Relaxed crystal structures

LiBaBS3 (P21/c), relaxed in r2SCAN+rVV10:
{"group": "P2_1/c", "cell": {"a": 7.537, "b": 8.681, "c": 8.644, "beta": 115.95}, "sites": [["Li", "4e", 0.114, 0.0749, 0.2068], ["Ba", "4e", 0.3122, 0.6321, 0.1885], ["B", "4e", 0.2288, 0.1587, 0.9204], ["S", "4e", 0.0133, 0.1556, 0.7097], ["S", "4e", 0.2862, 0.5169, 0.5474], ["S", "4e", 0.3832, 0.171, 0.4905]]}

Li2S2 (P63/mmc), relaxed in r2SCAN+rVV10:
{"group": "P6_3/mmc", "cell": {"a": 3.95, "c": 9.555}, "sites": [["Li", "2a", 0, 0, 0], ["Li", "2c", "1/3", "2/3", 0.25], ["S", "4f", "1/3", "2/3", 0.6377]]}

Li3S2 (P-3m1), relaxed in r2SCAN:
{"group": "P-3m1", "cell": {"a": 4.075, "c": 11.699}, "sites": [["S", "2c", 0, 0, 0.0895], ["S", "2d", "1/3", "2/3", 0.3595], ["Li", "2d", "1/3", "2/3", 0.1328], ["Li", "2c", 0, 0, 0.2993], ["Li", "2d", "1/3", "2/3", 0.5698]]}

Li3S2 (P21/c), relaxed in r2SCAN:
{"group": "P2_1/c", "cell": {"a": 9.624, "b": 6.351, "c": 5.615, "beta": 102.03}, "sites": [["S", "4e", 0.0205, 0.1091, 0.1466], ["S", "4e", 0.361, 0.0233, 0.7047], ["Li", "4e", 0.2356, 0.3163, 0.4811], ["Li", "4e", 0.1321, 0.603, 1.0284], ["Li", "4e", 0.5233, 0.2454, 0.5056]]}

B2S3 (P63/mcm), relaxed in r2SCAN:
{"group": "P6_3/mcm", "cell": {"a": 5.45, "c": 7.528}, "sites": [["B", "4c", "1/3", "2/3", 0.25], ["S", "6g", 0.3319, 0, 0.25]]}

B2S3 (P-6c2), relaxed in r2SCAN+rVV10:
{"group": "P-6c2", "cell": {"a": 8.239, "c": 7.368}, "sites": [["B", "2f", "2/3", "1/3", 0.25], ["B", "6k", 0.2326, 0.068, 0.25], ["S", "6k", 0.1846, 0.2568, 0.25], ["S", "6k", 0.4676, 0.0966, 0.25]]}

B2S3 (P63/m), relaxed in r2SCAN+rVV10:
{"group": "P6_3/m", "cell": {"a": 8.239, "c": 6.98}, "sites": [["B", "2a", 0, 0, 0.25], ["B", "6h", 0.566, 0.7347, 0.25], ["S", "6h", 0.5172, 0.9231, 0.25], ["S", "6h", 0.8013, 0.7631, 0.25]]}
